Relaxed point defects in Cr2B (I4/mcm)

Each is one defect in a periodic cell, named by the atoms that it adds and removes. Nearby atoms may have rearranged, and its site needn't be the most stable one. Unless it was free, the lattice is the bulk crystal's, which may come from another functional.

Mn in place of one Cr atom (B32Cr63Mn, net moment 1.2 μB), relaxed in r2SCAN:
96
Lattice="-10.2164 0 0 5.1082 5.1082 8.4906 0 20.4328 16.9812" pbc="T T T"
Cr -9.368 1.704 2.118
Cr -4.259 1.704 2.122
B -7.661 2.552 3.179
B -2.554 2.554 3.181
Cr -4.257 3.405 4.245
Cr 0.851 3.405 4.244
Cr -6.812 4.258 4.243
Cr -1.703 4.259 4.244
B -5.108 5.108 5.31
B 0.001 5.108 5.306
Cr -3.402 4.26 6.37
Cr 1.702 4.256 6.371
Cr -6.817 5.954 6.367
Cr -1.701 5.958 6.366
Cr -4.26 6.813 6.372
Cr 0.849 6.812 6.369
B -5.108 5.105 7.425
B -0.002 5.11 7.435
B -7.665 7.663 7.425
B -2.557 7.668 7.415
Cr -3.401 5.954 8.491
Cr 1.703 5.958 8.491
Cr -5.968 6.802 8.491
Cr -0.86 6.817 8.491
Mn -4.263 8.508 8.491
Cr 0.849 8.511 8.491
Cr -6.817 9.37 8.491
Cr -1.704 9.369 8.491
B -2.557 7.668 9.566
B 2.551 7.663 9.556
B -5.103 10.214 9.566
B -0.001 10.216 9.554
Cr -5.958 8.511 10.609
Cr -0.846 8.511 10.616
Cr -3.397 9.374 10.626
Cr 1.706 9.368 10.611
Cr -6.813 11.069 10.615
Cr -1.703 11.068 10.618
Cr -4.26 11.924 10.616
Cr 0.85 11.921 10.614
B -5.11 10.217 11.67
B 0.002 10.217 11.675
B -7.662 12.772 11.676
B -2.554 12.772 11.675
Cr -3.404 11.067 12.734
Cr 1.705 11.067 12.737
Cr -5.958 11.921 12.736
Cr -0.849 11.922 12.738
Cr -4.257 13.622 12.736
Cr 0.851 13.621 12.738
Cr -6.812 14.474 12.738
Cr -1.703 14.475 12.737
B -2.554 12.771 13.8
B 2.555 12.769 13.802
B -5.106 15.325 13.796
B -0.002 15.325 13.802
Cr 1.711 14.482 14.846
Cr -5.954 13.619 14.855
Cr -0.85 13.619 14.863
Cr -3.402 14.477 14.861
Cr -6.811 16.176 14.853
Cr -1.705 16.178 14.857
Cr -9.368 17.032 14.855
Cr -4.258 17.029 14.858
B -5.11 15.324 15.918
B 0.005 15.322 15.905
B -7.663 17.877 15.918
B -2.552 17.877 15.925
Cr -3.405 16.171 16.981
Cr 1.707 16.175 16.981
Cr -5.96 17.027 16.981
Cr -0.845 17.018 16.981
Cr -4.26 18.727 16.981
Cr 0.849 18.727 16.981
Cr -6.816 19.582 16.981
Cr -1.704 19.582 16.981
B -2.552 17.877 18.037
B 2.553 17.877 18.044
B -5.11 20.435 18.037
B 0 20.43 18.046
Cr -0.85 18.728 19.103
Cr 4.259 18.729 19.104
Cr -3.406 19.581 19.101
Cr 1.706 19.584 19.102
Cr -6.809 21.282 19.105
Cr -1.709 21.278 19.105
B -5.107 20.433 20.166
B 0 20.433 20.162
Cr -3.404 21.283 21.229
Cr 1.705 21.283 21.225
Cr -5.958 22.137 21.227
Cr -0.849 22.138 21.224
B -2.554 22.989 22.287
B 2.554 22.988 22.287
Cr -0.849 23.837 23.349
Cr 4.258 23.836 23.35

Mn in place of one B atom (B31Cr64Mn), relaxed in r2SCAN:
96
Lattice="-10.2164 0 0 5.1082 5.1082 8.4906 0 20.4328 16.9812" pbc="T T T"
Cr -4.269 1.717 2.126
Cr -9.357 1.761 2.167
B -7.649 2.564 3.211
B -2.564 2.568 3.211
Cr -4.265 3.41 4.247
Cr -6.807 4.265 4.247
Cr -1.703 4.263 4.249
Cr 0.849 3.413 4.252
B -5.108 5.108 5.335
B 0 5.108 5.307
Cr -3.395 4.25 6.358
Cr 1.695 4.259 6.361
Cr -6.821 5.966 6.358
Cr -1.695 5.957 6.361
Cr -4.25 6.821 6.358
Cr 0.845 6.812 6.364
B -5.108 5.108 7.386
B 0 5.108 7.434
B -7.676 7.672 7.402
B -2.544 7.676 7.402
Cr -3.347 5.968 8.446
Cr -5.968 6.869 8.446
Cr 1.701 5.966 8.488
Cr -0.839 6.825 8.487
Cr -4.25 8.516 8.488
Cr 0.851 8.514 8.492
Cr -6.825 9.378 8.487
Cr -1.702 9.365 8.492
B -2.557 7.66 9.552
B 2.557 7.66 9.552
B -5.108 10.216 9.552
B 0 10.216 9.552
Cr -0.851 8.514 10.612
Cr 4.25 8.516 10.616
Cr -3.391 9.378 10.617
Cr 1.702 9.365 10.612
Cr -6.825 11.055 10.617
Cr -1.702 11.068 10.612
Cr -9.365 11.918 10.612
Cr -4.25 11.917 10.616
B -5.108 10.216 11.67
B 0 10.216 11.658
B -7.676 12.76 11.701
B -2.544 12.757 11.701
Cr -3.405 11.061 12.74
Cr 1.698 11.06 12.738
Cr -5.957 11.911 12.743
Cr -0.843 11.915 12.738
Cr -4.25 13.612 12.746
Cr 0.845 13.621 12.74
Cr -6.821 14.467 12.746
Cr -1.695 14.475 12.743
B -2.552 12.772 13.797
B 2.556 12.769 13.797
B -5.108 15.325 13.769
B 0 15.325 13.797
Cr -5.952 13.626 14.857
Cr -0.849 13.63 14.851
Cr -3.41 14.481 14.857
Cr 1.703 14.48 14.855
Cr -6.807 16.168 14.857
Cr -1.703 16.169 14.855
Cr -4.265 17.023 14.857
Cr 0.849 17.019 14.851
B -5.108 15.325 15.937
B 0 15.325 15.925
B -7.649 17.869 15.893
B -2.564 17.865 15.893
Cr 0.859 18.672 16.937
Cr -1.761 19.573 16.937
Cr -3.406 16.176 16.983
Cr 1.717 16.163 16.978
Cr -5.96 17.027 16.983
Cr -0.858 17.025 16.979
Cr -4.269 18.716 16.978
Cr -6.809 19.575 16.979
B -2.551 17.882 18.043
B 2.551 17.882 18.043
B -5.108 20.433 18.043
Mn 0 20.433 18.043
Cr -0.859 18.672 19.148
Cr 4.269 18.716 19.107
Cr -3.408 19.575 19.106
Cr 1.761 19.573 19.148
Cr -6.809 21.291 19.106
Cr -1.761 21.292 19.148
B -5.108 20.433 20.16
B 0 20.433 20.209
Cr -3.413 21.282 21.234
Cr 1.713 21.291 21.237
Cr -5.953 22.136 21.23
Cr -0.858 22.146 21.237
B -2.556 22.985 22.288
B 2.552 22.989 22.288
Cr -0.845 23.838 23.345
Cr 4.25 23.828 23.339

Ru in place of one Cr atom (B32Cr63Ru), relaxed in r2SCAN:
96
Lattice="-10.2164 0 0 5.1082 5.1082 8.4906 0 20.4328 16.9812" pbc="T T T"
Cr -4.262 1.704 2.12
Cr 0.843 1.694 2.125
B -7.658 2.548 3.172
B -2.558 2.553 3.186
Cr -4.258 3.405 4.245
Cr 0.852 3.406 4.243
Cr -6.81 4.254 4.245
Cr -1.704 4.261 4.244
B -5.109 5.105 5.305
B 0.003 5.107 5.305
Cr -3.403 4.259 6.37
Cr 1.703 4.257 6.369
Cr -1.698 5.948 6.361
Cr -6.82 5.951 6.37
Cr -4.265 6.802 6.366
Cr 0.846 6.812 6.37
B -5.109 5.099 7.426
B -0.002 5.108 7.436
B -7.672 7.661 7.426
B -2.536 7.659 7.368
Cr -3.397 5.943 8.491
Cr 1.701 5.955 8.491
Cr -5.982 6.788 8.491
Cr -0.864 6.815 8.491
Ru -4.255 8.516 8.491
Cr 0.845 8.509 8.491
Cr -6.827 9.373 8.491
Cr -1.694 9.371 8.491
B -2.536 7.659 9.613
B 2.544 7.661 9.555
B -5.112 10.235 9.613
B 0 10.219 9.552
Cr -0.838 8.514 10.618
Cr 4.248 8.506 10.616
Cr 1.705 9.367 10.612
Cr -6.822 11.073 10.62
Cr -1.701 11.07 10.626
Cr -4.256 11.933 10.618
Cr 0.85 11.922 10.615
Cr -3.38 9.391 10.66
B -5.115 10.22 11.662
B 0.004 10.219 11.683
B -7.664 12.773 11.676
B -2.552 12.774 11.683
Cr -3.408 11.068 12.736
Cr 1.707 11.067 12.737
Cr -5.955 11.924 12.736
Cr -0.849 11.921 12.742
Cr -4.258 13.621 12.736
Cr 0.852 13.622 12.738
Cr -6.81 14.47 12.736
Cr -1.704 14.478 12.737
B -2.558 12.769 13.795
B 2.558 12.764 13.809
B -5.104 15.327 13.789
B -0.006 15.329 13.809
Cr 1.729 14.499 14.812
Cr -6.809 16.178 14.846
Cr -5.946 13.622 14.854
Cr -0.86 13.614 14.856
Cr -3.403 14.476 14.86
Cr -1.714 16.181 14.852
Cr -9.364 17.041 14.854
Cr -4.258 17.03 14.857
B -5.108 15.327 15.919
B -0.003 15.343 15.859
B -7.659 17.879 15.919
B -2.555 17.877 15.926
Cr -3.401 16.169 16.981
Cr 1.709 16.185 16.981
Cr -5.96 17.027 16.981
Cr -0.847 17.014 16.981
Cr -4.262 18.725 16.981
Cr 0.847 18.723 16.981
Cr -6.818 19.586 16.981
Cr -1.707 19.58 16.981
B -2.555 17.877 18.036
B 2.557 17.879 18.043
B -5.11 20.432 18.036
B -0.001 20.423 18.046
Cr -0.85 18.725 19.102
Cr 4.259 18.729 19.105
Cr -3.405 19.582 19.103
Cr 1.705 19.584 19.102
Cr -6.806 21.273 19.11
Cr -1.712 21.275 19.102
B -5.105 20.431 20.167
B -0.001 20.429 20.167
Cr -3.408 21.285 21.226
Cr 1.707 21.283 21.225
Cr -5.955 22.14 21.227
Cr -0.849 22.138 21.22
B -2.552 22.991 22.279
B 2.553 22.99 22.286
Cr -0.849 23.837 23.348
Cr 4.258 23.833 23.351

Ru in place of one B atom (B31Cr64Ru), relaxed in r2SCAN:
96
Lattice="-10.2164 0 0 5.1082 5.1082 8.4906 0 20.4328 16.9812" pbc="T T T"
Cr -4.276 1.723 2.129
Cr -9.332 1.814 2.196
B -7.633 2.574 3.227
B -2.574 2.583 3.227
Cr -4.269 3.411 4.25
Cr -6.806 4.269 4.25
Cr 0.849 3.418 4.256
Cr -1.703 4.266 4.253
B -5.108 5.108 5.349
B 0 5.108 5.307
Cr -3.393 4.241 6.352
Cr 1.691 4.259 6.358
Cr -6.823 5.975 6.352
Cr -1.691 5.957 6.358
Cr -4.241 6.823 6.352
Cr 0.843 6.811 6.361
B -5.108 5.108 7.342
B 0 5.108 7.435
B -7.691 7.682 7.387
B -2.534 7.691 7.387
Cr -3.294 5.993 8.417
Cr -5.993 6.922 8.417
Cr 1.697 5.968 8.484
Cr -0.832 6.832 8.484
Cr -4.249 8.52 8.484
Cr 0.847 8.518 8.491
Cr -6.832 9.384 8.484
Cr -1.698 9.37 8.491
B -2.548 7.669 9.552
B 2.548 7.669 9.552
B -5.108 10.216 9.552
B 0 10.216 9.552
Cr -0.847 8.518 10.612
Cr 4.249 8.52 10.62
Cr -3.385 9.384 10.619
Cr 1.698 9.37 10.612
Cr -6.832 11.049 10.619
Cr -1.698 11.063 10.612
Cr -4.249 11.913 10.62
Cr 0.847 11.915 10.612
B -5.108 10.216 11.669
B 0 10.216 11.658
B -2.534 12.742 11.717
B -7.691 12.75 11.717
Cr -3.405 11.059 12.743
Cr 1.697 11.055 12.74
Cr -5.957 11.907 12.746
Cr -0.839 11.914 12.74
Cr 0.843 13.622 12.743
Cr -1.691 14.475 12.746
Cr -4.241 13.61 12.751
Cr -6.823 14.458 12.751
B -2.55 12.775 13.797
B 2.558 12.766 13.797
B -5.108 15.325 13.754
B 0 15.325 13.797
Cr -0.849 13.634 14.848
Cr 0.849 17.015 14.848
Cr -5.947 13.627 14.854
Cr -3.411 14.486 14.854
Cr 1.703 14.482 14.851
Cr -6.806 16.164 14.854
Cr -1.703 16.167 14.851
Cr -4.269 17.022 14.854
B -5.108 15.325 15.936
B 0 15.325 15.926
B -2.574 17.85 15.877
B -7.633 17.859 15.877
Cr 0.885 18.619 16.908
Cr -1.814 19.548 16.908
Cr -3.41 16.172 16.982
Cr 1.723 16.157 16.975
Cr -5.955 17.023 16.982
Cr -0.86 17.022 16.975
Cr -4.276 18.709 16.975
Cr -6.805 19.573 16.975
B -2.56 17.872 18.043
B 2.56 17.872 18.043
B -5.108 20.433 18.043
Ru 0 20.433 18.043
Cr 4.276 18.709 19.11
Cr -3.411 19.573 19.11
Cr -6.805 21.292 19.11
Cr -0.885 18.619 19.177
Cr 1.814 19.548 19.177
Cr -1.814 21.318 19.177
B -5.108 20.433 20.159
B 0 20.433 20.252
Cr -3.418 21.282 21.237
Cr 1.715 21.3 21.242
Cr -5.951 22.136 21.234
Cr -0.867 22.148 21.242
B -2.558 22.983 22.288
B 2.55 22.991 22.288
Cr -0.843 23.838 23.342
Cr 4.241 23.826 23.334

Ta in place of one Cr atom (B32Cr63Ta), relaxed in r2SCAN:
96
Lattice="-10.2164 0 0 5.1082 5.1082 8.4906 0 20.4328 16.9812" pbc="T T T"
Cr -4.26 1.699 2.121
Cr 0.858 1.682 2.151
B -7.651 2.549 3.174
B -2.563 2.551 3.192
Cr -4.256 3.406 4.245
Cr -1.704 4.259 4.248
Cr 0.846 3.4 4.252
Cr -6.811 4.257 4.253
B -5.111 5.099 5.299
B 0.005 5.104 5.302
Cr -4.251 6.79 6.34
Cr -3.402 4.253 6.361
Cr 1.705 4.259 6.374
Cr -1.692 5.936 6.357
Cr -6.814 5.957 6.358
Cr 0.848 6.807 6.369
B -2.51 7.641 7.292
B -5.096 5.103 7.43
B -0.002 5.107 7.443
B -7.668 7.674 7.43
Cr -3.362 5.948 8.491
Cr 1.697 5.958 8.491
Cr -6.051 6.719 8.491
Cr -0.856 6.821 8.491
Ta -4.287 8.484 8.491
Cr 0.848 8.511 8.491
Cr -1.695 9.342 8.491
Cr -6.823 9.409 8.491
B -0.002 10.216 9.547
B 2.549 7.674 9.551
B -2.51 7.641 9.689
B -5.129 10.261 9.689
Cr -0.826 8.519 10.626
Cr 4.236 8.52 10.641
Cr 1.699 9.368 10.621
Cr -6.834 11.079 10.625
Cr -1.699 11.071 10.609
Cr -9.367 11.924 10.611
Cr -4.251 11.945 10.626
Cr -3.37 9.4 10.679
B -5.113 10.228 11.664
B 0 10.224 11.684
B -7.667 12.776 11.679
B -2.547 12.77 11.684
Cr -3.406 11.068 12.744
Cr 1.704 11.066 12.733
Cr -5.957 11.922 12.736
Cr -0.853 11.918 12.734
Cr -4.256 13.623 12.736
Cr 0.846 13.617 12.729
Cr -6.811 14.473 12.728
Cr -1.704 14.475 12.733
B -2.563 12.767 13.789
B 2.566 12.765 13.807
B -5.108 15.332 13.788
B -0.005 15.336 13.807
Cr -5.934 13.628 14.845
Cr -0.872 13.628 14.831
Cr 1.738 14.509 14.793
Cr -1.726 16.187 14.847
Cr -9.359 17.053 14.845
Cr -3.409 14.477 14.851
Cr -6.808 16.179 14.863
Cr -4.259 17.032 14.861
B -0.021 15.369 15.783
B -5.11 15.324 15.925
B -7.663 17.877 15.925
B -2.555 17.877 15.933
Cr -3.409 16.171 16.981
Cr 1.679 16.183 16.981
Cr -5.957 17.03 16.981
Cr -0.841 17.023 16.981
Cr -4.261 18.726 16.981
Cr 0.849 18.727 16.981
Cr -6.816 19.578 16.981
Cr -1.704 19.576 16.981
B -2.555 17.877 18.029
B 2.554 17.877 18.037
B -5.11 20.432 18.029
B 0.012 20.427 18.042
Cr -5.955 18.728 19.102
Cr -0.855 18.727 19.102
Cr -3.403 19.584 19.098
Cr 1.706 19.578 19.111
Cr -6.8 21.261 19.115
Cr -1.706 21.281 19.114
B -5.103 20.429 20.169
B -0.003 20.424 20.173
Cr -3.406 21.284 21.219
Cr 1.704 21.283 21.229
Cr -5.957 22.139 21.227
Cr -0.853 22.134 21.228
B -2.547 22.987 22.279
B 2.55 22.992 22.284
Cr -0.847 23.836 23.351
Cr 4.253 23.835 23.351

Ta in place of one B atom (B31Cr64Ta), relaxed in r2SCAN:
96
Lattice="-10.2164 0 0 5.1082 5.1082 8.4906 0 20.4328 16.9812" pbc="T T T"
Cr -4.281 1.727 2.13
Cr -9.322 1.837 2.229
B -7.62 2.579 3.246
B -2.579 2.596 3.246
Cr -4.275 3.418 4.253
Cr 0.853 3.42 4.253
Cr -6.798 4.275 4.253
Cr -1.698 4.269 4.253
B 0 5.108 5.307
B -5.108 5.108 5.378
Cr -3.374 4.247 6.342
Cr -6.843 5.97 6.342
Cr -4.247 6.843 6.342
Cr 1.688 4.255 6.361
Cr -1.688 5.962 6.361
Cr 0.839 6.806 6.36
B -5.108 5.108 7.265
B 0 5.108 7.445
B -7.705 7.687 7.368
B -2.53 7.705 7.368
Cr -3.271 6.003 8.384
Cr -6.003 6.945 8.384
Cr 1.699 5.975 8.488
Cr -0.828 6.835 8.483
Cr -4.241 8.518 8.488
Cr 0.847 8.517 8.493
Cr -6.835 9.389 8.483
Cr -1.699 9.37 8.493
B -2.547 7.669 9.552
B 2.547 7.669 9.552
B -5.108 10.216 9.552
B 0 10.216 9.552
Cr -0.847 8.517 10.611
Cr 4.241 8.518 10.616
Cr -3.382 9.389 10.621
Cr 1.699 9.37 10.611
Cr -6.835 11.044 10.621
Cr -1.699 11.063 10.611
Cr -4.241 11.915 10.616
Cr 0.847 11.916 10.611
B 0 10.216 11.641
B -5.108 10.216 11.659
B -7.705 12.746 11.736
B -2.53 12.728 11.736
Cr 1.69 11.049 12.743
Cr -3.41 11.055 12.744
Cr -5.962 11.904 12.743
Cr -0.833 11.906 12.743
Cr 0.839 13.627 12.744
Cr -1.688 14.471 12.743
Cr -4.247 13.59 12.762
Cr -6.843 14.463 12.762
B -5.108 15.325 13.726
B -2.55 12.775 13.797
B 2.558 12.766 13.797
B 0 15.325 13.797
Cr -5.941 13.635 14.851
Cr -0.853 13.637 14.851
Cr -3.418 14.492 14.851
Cr 1.698 14.486 14.85
Cr -6.798 16.158 14.851
Cr -1.698 16.164 14.85
Cr -4.275 17.015 14.851
Cr 0.853 17.013 14.851
B 0 15.325 15.935
B -2.579 17.836 15.858
B -7.62 17.854 15.858
B -5.108 15.325 15.954
Cr 0.895 18.596 16.875
Cr -1.837 19.538 16.875
Cr -3.409 16.171 16.984
Cr 1.727 16.152 16.974
Cr -5.955 17.024 16.984
Cr -0.867 17.023 16.978
Cr -4.281 18.706 16.974
Cr -6.807 19.566 16.978
B -2.561 17.872 18.043
B 2.561 17.872 18.043
B -5.108 20.433 18.043
Ta 0 20.433 18.043
Cr 4.281 18.706 19.112
Cr -3.409 19.566 19.107
Cr -6.807 21.3 19.107
Cr -0.895 18.596 19.21
Cr 1.837 19.538 19.21
Cr -1.837 21.327 19.21
B -5.108 20.433 20.15
B 0 20.433 20.33
Cr -3.42 21.286 21.234
Cr -5.947 22.131 21.235
Cr 1.735 21.294 21.252
Cr -0.861 22.167 21.252
B -2.558 22.983 22.288
B 2.55 22.991 22.288
Cr -0.839 23.843 23.341
Cr 4.247 23.806 23.323

Sb in place of one Cr atom (B32Cr63Sb, net moment 0.3 μB), relaxed in r2SCAN:
96
Lattice="-10.2164 0 0 5.1082 5.1082 8.4906 0 20.4328 16.9812" pbc="T T T"
Cr -4.259 1.694 2.125
Cr 0.866 1.675 2.148
B -7.642 2.553 3.165
B -2.561 2.551 3.183
Cr -4.246 3.414 4.247
Cr 0.852 3.405 4.241
Cr -6.813 4.264 4.25
Cr -1.697 4.257 4.24
B -5.11 5.101 5.304
B 0.015 5.101 5.288
Cr -1.677 5.92 6.339
Cr -4.242 6.784 6.345
Cr -3.393 4.25 6.36
Cr 1.705 4.259 6.376
Cr -6.816 5.951 6.362
Cr 0.849 6.802 6.368
B -2.45 7.618 7.23
B -5.092 5.096 7.423
B -7.675 7.676 7.411
B 0 5.11 7.457
Cr -3.336 5.921 8.492
Cr 1.707 5.957 8.491
Cr -6.072 6.7 8.492
Cr -0.865 6.832 8.491
Sb -4.32 8.447 8.492
Cr 0.849 8.507 8.492
Cr -1.697 9.327 8.492
Cr -6.848 9.431 8.492
B -0.005 10.215 9.541
B 2.542 7.676 9.572
B -2.45 7.618 9.753
B -5.15 10.319 9.753
Cr -0.802 8.523 10.646
Cr 4.234 8.526 10.639
Cr 1.695 9.378 10.624
Cr -6.849 11.091 10.644
Cr -1.699 11.071 10.612
Cr -9.367 11.929 10.616
Cr -4.248 11.968 10.646
Cr -3.37 9.398 10.658
B -5.107 10.235 11.658
B 0.002 10.234 11.697
B -7.669 12.784 11.691
B -2.536 12.772 11.691
Cr -3.396 11.066 12.74
Cr 1.704 11.073 12.745
Cr -5.953 11.925 12.737
Cr -0.846 11.925 12.744
Cr -4.246 13.631 12.736
Cr 0.852 13.621 12.742
Cr -6.813 14.481 12.734
Cr -1.697 14.473 12.743
B -2.561 12.767 13.8
B 2.574 12.77 13.817
B -5.107 15.342 13.777
B 0.001 15.343 13.815
Cr -5.91 13.631 14.828
Cr -0.874 13.634 14.835
Cr -3.413 14.486 14.85
Cr 1.738 14.506 14.816
Cr -1.74 16.199 14.83
Cr -9.357 17.076 14.828
Cr -6.807 16.179 14.862
Cr -4.259 17.037 14.858
B -0.041 15.427 15.721
B -5.113 15.323 15.933
B -7.663 17.873 15.928
B -2.551 17.878 15.942
Cr -3.411 16.169 16.982
Cr 1.664 16.183 16.982
Cr -5.959 17.028 16.982
Cr -0.831 17.012 16.982
Cr -4.263 18.722 16.982
Cr 0.847 18.722 16.982
Cr -6.819 19.575 16.982
Cr -1.705 19.581 16.982
B -2.551 17.877 18.022
B 2.554 17.873 18.036
B -5.108 20.435 18.017
B 0.016 20.421 18.05
Cr -5.948 18.728 19.105
Cr -0.858 18.729 19.105
Cr -3.403 19.584 19.098
Cr 1.715 19.575 19.113
Cr -6.785 21.244 19.135
Cr -1.708 21.276 19.111
B -5.094 20.425 20.186
B -0.002 20.426 20.169
Cr -3.396 21.282 21.225
Cr 1.704 21.29 21.22
Cr -5.953 22.142 21.227
Cr -0.846 22.141 21.221
B -2.535 22.988 22.273
B 2.548 23 22.274
Cr -0.839 23.836 23.35
Cr 4.25 23.837 23.35

Sb in place of one B atom (B31Cr64Sb), relaxed in r2SCAN:
96
Lattice="-10.2164 0 0 5.1082 5.1082 8.4906 0 20.4328 16.9812" pbc="T T T"
Cr -4.277 1.724 2.129
Cr -9.317 1.872 2.24
B -7.615 2.582 3.244
B -2.582 2.601 3.244
Cr -4.274 3.407 4.255
Cr 0.854 3.417 4.251
Cr -6.809 4.274 4.255
Cr -1.699 4.265 4.256
B -5.108 5.108 5.344
B 0 5.108 5.307
Cr -3.386 4.246 6.351
Cr 1.692 4.255 6.362
Cr -6.83 5.971 6.351
Cr -1.692 5.962 6.362
Cr -4.246 6.83 6.351
Cr 0.843 6.807 6.358
B -5.108 5.108 7.24
B 0 5.108 7.437
B -7.709 7.691 7.369
B -2.526 7.709 7.369
Cr -3.237 6.008 8.373
Cr -6.008 6.98 8.373
Cr 1.69 5.972 8.485
Cr -0.831 6.832 8.484
Cr -4.244 8.526 8.485
Cr 0.846 8.524 8.492
Cr -6.832 9.386 8.484
Cr -1.692 9.371 8.492
B -2.543 7.674 9.552
B 2.543 7.674 9.552
B -5.108 10.216 9.552
B 0 10.216 9.552
Cr -0.846 8.524 10.611
Cr 4.244 8.526 10.619
Cr -3.384 9.386 10.62
Cr 1.692 9.371 10.611
Cr -6.832 11.047 10.62
Cr -1.692 11.062 10.611
Cr -4.244 11.906 10.619
Cr 0.846 11.909 10.611
B -5.108 10.216 11.667
B 0 10.216 11.666
B -7.709 12.742 11.735
B -2.526 12.724 11.735
Cr -3.41 11.059 12.746
Cr 1.701 11.051 12.745
Cr -5.962 11.908 12.742
Cr -0.835 11.917 12.745
Cr 0.843 13.626 12.746
Cr -1.692 14.471 12.742
Cr -4.246 13.602 12.753
Cr -6.83 14.462 12.753
B -2.548 12.776 13.797
B 2.56 12.765 13.797
B -5.108 15.325 13.76
B 0 15.325 13.797
Cr -5.943 13.624 14.849
Cr -3.407 14.49 14.849
Cr 1.699 14.482 14.848
Cr -6.809 16.159 14.849
Cr -1.699 16.168 14.848
Cr -4.274 17.025 14.849
Cr -0.854 13.633 14.853
Cr 0.854 17.016 14.853
B -5.108 15.325 15.929
B 0 15.325 15.927
B -2.582 17.832 15.86
B -7.615 17.851 15.86
Cr 0.9 18.561 16.864
Cr -1.872 19.533 16.864
Cr -3.416 16.17 16.983
Cr 1.724 16.155 16.975
Cr -5.954 17.017 16.983
Cr -0.864 17.015 16.976
Cr -4.277 18.709 16.975
Cr -6.798 19.569 16.976
B -2.566 17.867 18.043
B 2.566 17.867 18.043
B -5.108 20.433 18.043
Sb 0 20.433 18.043
Cr 4.277 18.709 19.11
Cr -3.418 19.569 19.109
Cr -6.798 21.297 19.109
Cr -0.9 18.561 19.221
Cr 1.872 19.533 19.221
Cr -1.872 21.333 19.221
B -5.108 20.433 20.158
B 0 20.433 20.354
Cr -3.417 21.286 21.233
Cr 1.722 21.295 21.244
Cr -5.951 22.132 21.237
Cr -0.862 22.155 21.244
B -2.56 22.981 22.288
B 2.548 22.993 22.288
Cr -0.843 23.842 23.339
Cr 4.246 23.819 23.332

P in place of one Cr atom (B32Cr63P, net moment 1.1 μB), relaxed in r2SCAN:
96
Lattice="-10.2164 0 0 5.1082 5.1082 8.4906 0 20.4328 16.9812" pbc="T T T"
Cr -9.35 1.691 2.116
Cr -4.255 1.697 2.127
B -7.654 2.561 3.145
B -2.554 2.552 3.172
Cr -4.247 3.408 4.246
Cr 0.856 3.402 4.229
Cr -6.821 4.263 4.235
Cr -1.696 4.253 4.232
B -5.11 5.107 5.293
B 0.012 5.105 5.283
Cr -3.398 4.256 6.364
Cr 1.703 4.263 6.369
Cr -1.687 5.936 6.351
Cr -6.802 5.962 6.371
Cr -4.242 6.799 6.377
Cr 0.854 6.805 6.366
B -2.497 7.626 7.348
B -5.098 5.108 7.45
B -7.662 7.671 7.422
B 0.004 5.112 7.454
Cr -3.363 5.938 8.492
Cr 1.719 5.96 8.492
Cr -5.954 6.821 8.492
Cr -0.852 6.826 8.492
P -4.301 8.455 8.492
Cr 0.852 8.508 8.491
Cr -1.706 9.336 8.491
Cr -6.837 9.402 8.492
B -0.003 10.213 9.529
B -2.497 7.626 9.636
B 2.555 7.671 9.561
B -5.141 10.271 9.613
Cr -3.43 9.343 10.538
Cr -5.963 8.531 10.604
Cr -0.825 8.518 10.627
Cr 1.696 9.377 10.619
Cr -6.828 11.076 10.63
Cr -1.704 11.06 10.603
Cr -4.257 11.94 10.626
Cr 0.846 11.923 10.617
B -5.099 10.223 11.657
B -0.001 10.228 11.7
B -7.665 12.781 11.671
B -2.541 12.77 11.672
Cr -3.392 11.063 12.725
Cr 1.706 11.078 12.75
Cr -5.96 11.923 12.736
Cr -0.842 11.933 12.745
Cr -4.247 13.625 12.737
Cr -6.821 14.479 12.748
Cr 0.856 13.619 12.754
Cr -1.696 14.469 12.751
B -2.554 12.768 13.811
B 2.563 12.777 13.838
B -5.109 15.336 13.774
B 0.009 15.331 13.817
Cr -5.933 13.627 14.847
Cr -1.72 16.184 14.844
Cr -9.365 17.049 14.847
Cr -0.855 13.639 14.869
Cr -3.412 14.486 14.854
Cr 1.679 14.452 14.935
Cr -6.812 16.168 14.871
Cr -4.262 17.031 14.857
B -5.112 15.321 15.944
B -0.033 15.38 15.861
B -7.664 17.876 15.916
B -2.55 17.881 15.917
Cr -3.407 16.175 16.982
Cr 1.68 16.181 16.982
Cr -5.963 17.03 16.982
Cr -0.841 17.032 16.982
Cr -4.253 18.727 16.982
Cr 0.853 18.724 16.982
Cr -6.817 19.575 16.982
Cr -1.708 19.59 16.982
B -2.55 17.882 18.047
B 2.553 17.876 18.048
B -5.105 20.436 18.019
B 0.01 20.433 18.024
Cr -5.948 18.731 19.108
Cr -0.85 18.738 19.107
Cr -3.405 19.588 19.104
Cr 1.71 19.58 19.11
Cr -6.795 21.26 19.122
Cr -1.694 21.286 19.103
B -5.097 20.429 20.191
B -0.001 20.432 20.181
Cr -3.392 21.279 21.239
Cr 1.706 21.295 21.215
Cr -5.96 22.139 21.228
Cr -0.842 22.15 21.219
B -2.541 22.986 22.293
B 2.551 22.997 22.294
Cr -5.958 23.846 23.348
Cr -0.84 23.84 23.347
